Relaxed structures: amorphous In56Zn35Sn9 oxide

A learned potential made each cell by melting and quenching, and DFT then relaxed it at 0 K.

A cell of the glass, with its volume free (In24O59Sn4Zn15), relaxed in r2SCAN+rVV10:
102
Lattice="10.862 0 0 0 10.862 0 0 0 10.862" pbc="T T T"
O 5.553 1.099 0.111
O 7.291 4.931 0.051
O 4.532 3.656 0.154
O 9.931 6.786 0.299
Zn 9.671 0.648 0.49
O 7.972 10.273 0.453
O 6.839 7.758 0.642
In 8.828 8.429 0.936
In 1.659 10.248 0.908
O 8.136 2.047 1.035
Zn 0.814 3.173 1.045
Sn 3.966 1.981 1.195
O 1.603 5.896 1.181
O 10.487 9.687 1.248
O 0.467 1.277 1.487
O 10.089 4.237 1.513
In 4.835 8.499 1.496
O 4.79 6.426 1.672
In 6.857 5.951 1.868
O 2.791 8.765 1.894
In 6.977 0.476 1.973
O 2.525 3.21 2.015
In 3.358 5.092 1.972
In 10.661 6.229 2.279
O 3.106 0.589 2.374
Zn 8.892 3.084 2.539
O 8.652 7.052 2.622
O 5.504 1.886 2.787
O 5.684 9.855 2.869
Zn 1.458 1.461 3.175
O 7.452 4.333 3.183
Zn 10.186 9.881 3.193
O 0.368 8.074 3.385
O 8.33 10.413 3.499
O 6.343 6.926 3.748
Zn 4.419 0.489 3.921
In 2.264 8.896 3.892
O 4.213 4.629 4.042
O 9.578 2.281 4.171
O 10.295 5.558 4.211
O 0.813 10.612 4.194
In 5.992 3.315 4.346
In 6.896 8.944 4.431
In 8.167 5.922 4.576
O 1.506 2.439 4.872
O 2.986 7.109 4.874
Zn 10.549 7.483 5.021
O 3.516 10.092 5.009
Zn 8.377 0.964 5.053
Sn 4.915 6.31 5.118
In 10.59 3.767 5.266
O 4.608 2.087 5.48
O 6.461 5.022 5.701
O 8.644 7.832 5.656
In 3.087 3.522 5.818
O 6.842 10.559 5.842
In 0.48 0.848 5.94
O 5.676 7.972 5.899
O 7.328 2.521 6.027
O 1.397 4.873 6.179
O 9.108 4.893 6.386
O 9.469 0.259 6.565
O 0.506 7.559 6.744
O 3.968 5.377 6.761
Sn 2.311 6.68 6.788
Zn 2.991 10.148 6.797
In 5.903 1.303 7.056
O 10.773 2.548 7.227
Sn 7.448 4.149 7.338
Zn 5.164 8.898 7.415
In 8.139 9.711 7.359
In 9.396 6.853 7.536
O 1.445 0.008 7.626
O 3.248 8.308 7.583
O 4.537 10.813 7.845
O 2.721 3.061 8.058
In 0.823 4.263 8.139
O 7.594 5.958 8.218
Zn 9.217 1.527 8.287
O 5.787 3.338 8.359
O 7.367 0.618 8.525
O 6.686 8.707 8.586
O 9.483 8.668 8.59
Zn 0.259 9.641 8.739
O 2.159 5.893 8.754
In 4.035 4.528 8.949
O 10.393 5.673 8.926
O 8.417 3.243 8.996
In 1.369 1.613 9.072
O 10.452 0.545 9.542
Zn 3.471 8.044 9.516
O 4.568 6.415 9.597
Zn 4.234 0.153 9.693
In 6.531 6.86 9.67
Zn 6.69 10.167 9.905
O 0.514 3.341 10.011
O 1.617 8.798 10.01
In 0.937 6.813 10.247
In 6.678 2.891 10.38
In 9.358 4.621 10.421
O 4.688 9.294 10.436
O 2.72 0.944 10.565

A cell of the glass, with its volume free (In24O59Sn4Zn15), relaxed in r2SCAN+rVV10:
102
Lattice="10.9124 0 0 0 10.9124 0 0 0 10.9124" pbc="T T T"
In 4.342 9.961 0.08
In 3.309 2.368 0.19
O 8.845 0.248 0.263
In 0.07 0.405 0.368
In 7.496 9.516 0.585
O 8.174 3.178 0.849
O 0.97 7.003 0.816
O 3.476 5.622 0.914
O 6.277 5.358 0.959
O 9.274 6.077 0.979
O 0.598 3.862 1.061
O 5.524 8.368 1.129
O 1.765 1.345 1.291
Zn 9.682 4.2 1.39
O 2.821 8.933 1.488
Zn 8.395 1.497 1.67
O 4.764 2.748 1.715
In 10.303 8.024 1.756
O 0.091 10.037 2.035
O 4.355 10.811 2.12
O 8.189 8.218 2.346
O 7.066 0.172 2.351
In 4.708 4.818 2.428
In 7.709 6.062 2.409
Zn 2.077 6.673 2.431
Sn 4.382 8.648 2.804
O 9.907 1.765 2.916
In 1.068 2.994 2.937
In 2.122 10.733 2.88
Sn 5.522 1.356 2.972
O 9.152 4.793 3.274
O 3.925 6.755 3.424
O 1.817 5.005 3.484
O 0.499 7.451 3.534
Zn 7.591 9.561 3.642
Zn 10.057 10.807 3.577
O 6.352 5.582 3.933
O 2.259 1.667 3.957
O 6.839 2.636 3.992
Zn 10.782 5.612 4.122
O 5.887 8.824 4.235
O 4.224 3.839 4.326
O 3.204 9.385 4.295
In 8.949 2.965 4.497
O 0.769 10.337 4.611
O 0.03 3.56 4.712
O 4.858 0.911 4.754
O 8.787 10.216 4.891
Zn 1.392 8.514 5.003
In 3.079 5.553 5.114
Sn 5.95 3.88 5.397
In 6.073 7.087 5.411
In 3.242 1.925 5.75
In 4.702 10.004 5.773
O 10.308 6.112 5.944
O 7.849 4.101 6.066
O 9.393 1.673 6.21
In 0.081 0.393 6.284
O 2.323 7.259 6.262
Zn 8.066 0.298 6.403
O 5.036 5.491 6.359
Zn 0.6 3.423 6.454
O 2.281 4.519 6.797
O 4.834 2.852 6.916
O 7.526 6.938 6.893
O 5.127 8.297 6.988
O 6.309 10.827 7.013
O 1.473 1.781 7.084
O 3.661 0.269 7.158
Sn 8.899 5.422 7.198
O 0.733 9.643 7.352
In 0.849 6.209 7.455
O 10.547 4.321 7.962
Zn 3.537 7.497 8.02
Zn 6.231 6.223 8.219
O 8.634 10.146 8.165
In 3.779 4.25 8.277
In 6.714 9.17 8.287
In 5.361 1.267 8.467
O 9.905 6.966 8.464
In 2.247 10.581 8.551
In 10.255 9.05 8.84
O 7.214 2.085 8.953
Zn 0.498 2.879 8.977
O 7.752 5.065 8.951
O 4.544 6.042 9.048
O 1.893 6.599 9.165
Zn 8.67 0.971 9.31
O 10.614 1.285 9.408
O 3.424 8.909 9.388
O 2.198 3.548 9.653
O 6.754 7.624 9.706
O 4.861 3.145 9.757
O 3.612 0.72 9.867
O 6.168 10.383 10.007
In 8.595 6.677 10.094
O 0.925 9.798 10.07
In 6.822 3.641 10.332
Zn 1.971 8.208 10.599
O 9.298 8.577 10.73
In 1.656 5.259 10.809
Zn 5.082 6.652 10.898

A cell of the glass, with its volume free (In24O59Sn4Zn15), relaxed in r2SCAN+rVV10:
102
Lattice="10.9125 0 0 0 10.9125 0 0 0 10.9125" pbc="T T T"
O 7.735 5.987 0.017
O 5.262 7.118 0
O 0.563 10.835 0.102
O 3.215 2.103 0.227
O 5.639 4.056 0.336
O 10.583 5.474 0.288
Zn 4.269 5.564 0.302
O 8.847 0.145 0.596
O 8.999 8.191 0.707
In 1.481 6.07 1.203
In 6.944 7.715 1.316
O 1.336 8.164 1.25
In 5.01 10.423 1.306
In 1.58 1.333 1.435
In 7.853 1.737 1.418
Zn 10.441 3.821 1.389
Zn 7.217 4.761 1.533
In 10.113 9.719 1.512
O 5.843 1.314 1.82
O 3.268 4.852 1.844
In 4.564 3.018 1.875
O 8.654 3.543 2.022
O 6.344 9.3 2.636
O 0.303 2.458 2.733
O 0.576 5.135 2.814
O 0.663 10.687 2.794
O 8.067 6.266 2.87
O 3.634 10.027 2.878
O 3.027 2.076 3.045
O 5.469 6.732 2.96
In 1.812 8.982 3.149
O 6.234 3.966 3.183
O 9.094 9.545 3.392
O 8.346 1.296 3.534
Zn 3.925 5.669 3.453
Zn 1.617 3.561 3.716
In 9.898 6.139 3.698
Zn 10.348 1.11 3.784
O 2.981 7.463 3.934
Zn 7.846 3.127 3.966
In 4.856 8.512 3.99
O 0.208 7.859 4.059
In 7.32 10.508 4.109
In 3.634 0.61 4.415
In 6.711 5.852 4.473
O 2.851 4.722 4.778
O 5.416 10.4 5.016
Zn 1.681 6.388 5.062
Sn 10.021 9.219 5.128
O 10.855 5.492 5.46
O 2.145 10.424 5.481
O 10.342 0.287 5.597
O 8.675 3.766 5.635
O 1.149 2.788 5.743
O 5.675 7.561 5.676
O 5.585 4.697 5.831
O 8.283 6.796 5.769
O 8.167 9.582 5.924
O 4.292 1.785 5.964
In 3.194 3.387 6.419
O 7.188 1.562 6.513
Sn 10.468 3.793 6.574
Zn 6.919 3.494 6.744
O 2.588 7.047 6.675
O 10.843 8.337 6.708
Zn 8.866 0.807 6.922
In 1.1 0.923 6.923
In 4.532 6.105 6.929
Zn 9.872 6.59 6.965
Sn 7.218 8.075 7.018
In 5.542 0.402 7.053
In 2.438 9.08 7.113
O 10.309 2.129 7.765
O 4 10.18 7.933
O 3.185 4.74 7.963
O 10.827 5.154 8.067
O 6.59 9.661 8.097
O 2.483 1.997 8.242
O 5.793 7.123 8.231
O 1.119 10.232 8.317
O 6.512 4.3 8.417
O 8.7 7.472 8.448
Zn 10.265 9.165 8.392
In 1.697 6.295 8.561
O 9.202 10.746 8.656
O 2.897 7.972 9.099
O 5.607 1.178 9.167
Zn 3.675 0.792 9.415
In 4.894 8.731 9.425
Zn 6.428 5.814 9.546
O 0.233 7.73 9.527
Zn 6.296 2.929 9.692
In 7.378 10.886 9.728
In 2.176 3.366 9.782
In 10.088 1.335 9.904
O 8.03 2.089 10.182
O 2.409 5.363 10.348
Sn 9.471 6.798 10.274
In 1.722 9.237 10.308
O 3.597 10.16 10.713
O 0.448 2.703 10.846
O 6.334 9.502 10.86

A cell of the glass, with its volume free (In24O59Sn4Zn15), relaxed in r2SCAN+rVV10:
102
Lattice="10.8568 0 0 0 10.8568 0 0 0 10.8568" pbc="T T T"
O 8.849 0.552 0.007
In 6.232 6.889 0.018
O 4.213 2.829 0.125
O 6.2 0.252 0.154
Zn 3.055 7.252 0.153
O 0.142 5.56 0.565
Zn 2.698 1.72 0.703
O 7.279 8.579 0.882
O 10.601 2.461 0.978
O 10.186 8.217 1.041
In 9.482 4.223 1.128
O 8.155 5.998 1.213
O 3.036 10.72 1.205
O 7.597 3.338 1.317
In 7.452 1.301 1.498
In 3.554 4.369 1.507
In 5.132 9.903 1.468
O 4.985 6.123 1.672
O 2.361 7.966 1.851
Zn 0.745 6.848 1.99
In 6.635 4.915 2.313
Sn 8.668 7.771 2.268
O 2.275 2.594 2.437
Zn 0.312 1.852 2.636
O 2.274 5.532 2.784
In 2.009 9.776 2.834
O 5.736 0.745 2.862
O 4.898 3.723 2.94
O 0.242 10.792 3.042
O 8.758 1.373 3.12
O 4.806 8.787 3.197
O 10.268 3.859 3.252
In 3.688 7.019 3.357
O 10.376 7.249 3.502
O 8.209 9.441 3.509
In 4.002 1.933 3.58
O 7.327 6.898 3.581
In 1.219 4.378 4.087
O 7.262 4.253 4.238
O 2.921 0.263 4.268
Sn 9.506 10.785 4.328
In 8.826 2.924 4.523
O 2.181 8.401 4.539
In 6.445 8.681 4.482
Zn 6.233 0.757 4.786
Zn 5.232 4.282 4.811
O 4.629 6.085 5.013
O 10.597 1.65 5.133
O 2.513 3.16 5.174
Zn 1.648 1.377 5.284
O 5.256 2.376 5.349
Sn 0.311 7.704 5.313
In 7.819 5.836 5.44
O 8.01 0.923 5.606
O 0.986 5.743 5.663
O 10.195 9.571 5.737
O 5.447 10.105 5.72
In 3.346 9.69 5.872
O 6.839 7.576 6.217
O 9.438 6.913 6.252
O 9.123 3.885 6.425
Zn 2.65 4.237 6.831
O 1.941 0.235 6.864
Zn 10.436 2.438 6.949
O 6.486 4.842 7.028
Zn 5.549 3.034 7.122
In 5.135 6.586 7.082
O 1.126 8.274 7.057
In 10.429 5.308 7.283
O 3.932 8.406 7.429
In 7.775 0.776 7.668
O 0.988 3.508 7.694
In 0.175 9.97 7.765
O 3.478 5.644 7.884
In 8.11 7.863 7.877
O 9.811 0.99 8.075
O 3.866 3.012 8.056
Zn 2.332 7.253 8.168
In 2.498 1.499 8.425
O 7.158 9.892 8.496
O 6.7 2.303 8.57
O 0.77 6.07 8.743
O 8.878 6.07 8.796
O 6.223 7.443 8.829
In 7.688 4.315 8.919
In 5.155 9.344 8.871
O 9.574 8.878 8.984
O 3.935 0.176 9.257
Zn 4.287 4.423 9.448
O 0.904 0.077 9.53
O 9.593 3.47 9.635
In 1.092 4.402 9.899
O 1.778 8.209 9.865
Zn 5.31 1.617 9.959
Sn 10.375 1.55 10.085
O 1.575 2.412 10.081
O 6.065 4.929 10.068
In 10.563 7.325 10.065
Zn 8.144 9.725 10.362
Zn 2.409 9.937 10.362
O 2.914 5.327 10.625
O 4.609 8.477 10.77

A cell of the glass, with its volume free (In24O57Sn3Zn15), relaxed in r2SCAN+rVV10:
99
Lattice="10.9931 0 0 0 10.9931 0 0 0 10.9931" pbc="T T T"
Zn 4.766 3.776 0.084
O 5.708 7.439 0.135
O 1.392 2.219 0.198
O 10.655 7.429 0.215
Zn 1.529 7.945 0.523
In 3.226 1.1 0.582
O 7.928 9.877 0.739
O 4.77 10.511 0.743
Sn 1.816 4.11 0.83
O 7.934 1.916 0.892
Zn 9.23 8.51 0.953
O 2.402 6.143 1.272
O 3.534 3.177 1.594
O 5.87 4.608 1.575
In 10.093 5.703 1.63
Zn 7.365 3.387 1.94
In 6.321 6.645 1.973
In 8.679 0.289 2.15
O 8.392 7.07 2.246
O 1.974 8.641 2.344
O 2.56 0.283 2.399
In 3.94 9.551 2.357
O 0.819 4.301 2.55
O 9.944 9.501 2.505
O 9.001 4.232 2.595
O 4.968 7.908 2.941
O 10.459 1.074 3.002
Sn 2.036 6.7 3.218
O 0.028 6.758 3.271
In 0.755 10.334 3.253
In 4.748 4.029 3.382
In 10.646 3.018 3.634
O 6.678 3.066 3.732
Zn 3.332 1.119 3.951
O 6.089 5.797 4.012
In 9.406 7.965 4.017
O 3.122 5.269 4.11
O 7.94 0.386 4.194
O 4.548 10.498 4.239
In 7.937 4.965 4.352
O 3.846 2.695 4.726
Zn 5.665 7.504 4.721
O 2.545 7.742 4.895
O 7.49 8.553 5.005
O 1.931 10.918 4.985
O 10.617 9.404 5.113
O 9.395 3.655 5.183
In 6.376 10.296 5.194
Zn 2.402 3.863 5.298
In 7.598 2.227 5.426
O 0.902 2.588 5.393
O 8.937 6.467 5.543
Zn 9.428 10.902 5.472
In 3.274 9.529 5.794
O 5.128 8.622 6.227
O 7.073 4.045 6.294
O 6.477 0.825 6.639
O 9.309 1.504 6.625
In 1.722 1.11 6.671
In 2.568 6.64 6.653
Zn 10.591 3.146 6.827
O 1.742 4.838 6.89
Zn 8.668 5.064 6.984
In 8.139 7.922 7.083
In 10.966 9.094 7.197
O 8.877 9.884 7.227
O 2.01 8.554 7.361
O 3.427 10.967 7.509
O 4.247 3.086 7.629
O 7.168 6.157 7.813
Zn 5.493 7.629 7.843
In 5.874 4.342 7.938
O 4.164 6.301 7.939
O 10.057 7.443 8.039
O 0.554 10.895 7.993
In 8.234 0.68 8.242
In 4.987 1.227 8.164
O 1.247 2.445 8.227
O 9.885 4.336 8.269
Zn 2.607 3.863 8.377
O 6.867 8.389 8.922
Zn 2.567 9.64 8.94
O 7.263 2.72 8.996
O 6.478 0.134 9.312
In 10.354 6.082 9.522
Sn 0.648 1.151 9.651
O 9.684 1.42 9.739
O 5.587 5.058 9.868
Zn 7.06 6.447 9.869
In 8.975 3.419 10.041
O 2.867 4.604 10.137
O 2.836 8.135 10.138
In 3.948 6.431 10.172
O 4.656 1.968 10.266
O 1.962 10.811 10.346
Zn 6.542 1.604 10.629
O 8.561 5.469 10.604
In 6.216 9.477 10.623
O 10.974 4.606 10.928

A cell of the glass, with its volume free (In24O59Sn4Zn15), relaxed in r2SCAN+rVV10:
102
Lattice="10.8804 0 0 0 10.8804 0 0 0 10.8804" pbc="T T T"
Zn 1.058 3.633 0.146
O 5.33 5.365 0.128
O 4.94 8.36 0.321
O 8.058 2.395 0.429
Zn 0.784 6.926 0.466
In 3.481 1.103 0.595
Zn 6.755 3.879 0.597
Zn 9.228 5.428 0.641
O 2.108 10.268 0.565
O 0.217 5.168 1.043
Zn 3.191 8.664 1.099
O 9.739 10.472 1.115
In 6.405 6.873 1.178
In 3.774 4.389 1.328
O 2.352 2.724 1.368
O 9.333 7.366 1.362
O 10.665 2.182 1.491
O 5.214 2.846 1.472
In 6.038 10.072 1.587
O 7.664 5.199 1.743
In 0.563 10.112 2.143
O 0.983 8.041 2.167
O 4.333 0.206 2.279
In 8.749 2.018 2.372
O 6.722 8.385 2.538
O 2.669 5.583 2.594
O 7.172 0.568 2.767
Zn 0.852 5.003 2.95
O 3.766 8.566 2.965
O 5.386 5.87 3.096
In 0.966 2.298 3.244
Sn 10.028 7.527 3.197
In 5.714 2.08 3.382
O 1.667 0.338 3.504
Zn 2.285 7.305 3.643
O 7.581 3.154 3.728
O 10.115 9.388 3.846
O 9.812 1.177 4.041
O 10.52 3.861 4.034
In 7.165 5.178 3.968
Sn 3.364 10.253 3.989
O 2.532 3.32 4.173
Zn 3.828 4.952 4.232
In 5.428 7.794 4.186
Zn 8.464 10.512 4.185
O 0.512 6.489 4.319
O 8.758 6.551 4.454
O 4.5 0.877 4.7
O 1.973 8.985 4.941
O 6.971 9.433 4.901
O 5.158 3.542 5.026
O 3.584 6.722 5.141
Zn 9.04 2.475 5.276
In 10.128 5.276 5.585
O 4.392 9.252 5.645
O 6.416 6.607 5.655
In 3.333 2.334 5.772
In 0.425 10.032 5.82
O 7.39 1.311 5.935
In 5.811 10.776 6.123
In 7.828 8.226 6.325
O 8.333 4.129 6.371
O 9.366 9.927 6.393
O 1.962 0.561 6.533
Sn 2.946 8.075 6.635
In 6.422 3.035 6.793
Zn 5.086 6.039 6.951
O 9.962 2.102 7.125
O 4.803 1.528 7.267
O 2.266 3.3 7.272
O 1.067 8.458 7.397
In 8.529 0.477 7.639
O 10.66 5.14 7.577
O 8.777 7.14 7.682
O 6.807 9.834 7.709
O 3.253 6.448 7.752
O 5.33 4.366 7.946
In 0.981 1.844 8.008
Zn 3.493 0.35 8.072
Zn 10.651 7.065 8.125
Sn 9.25 3.788 8.308
O 3.544 9.357 8.396
O 7.636 2.396 8.528
O 5.694 7.142 8.552
In 3.664 3.509 8.756
Zn 7.484 6.515 9
O 0.419 0.175 9.152
In 5.716 9.132 9.353
O 3.037 1.633 9.495
In 1.551 9.308 9.456
O 10.741 2.964 9.574
O 8.442 4.997 9.743
In 3.978 6.497 9.729
O 8.515 10.854 9.681
O 10.75 7.999 9.878
Zn 7.002 1.317 10.092
O 2.815 4.646 10.269
O 7.368 8.004 10.392
O 2.408 7.593 10.528
O 5.575 0.131 10.569
In 10.039 1.183 10.589
In 9.114 8.96 10.714
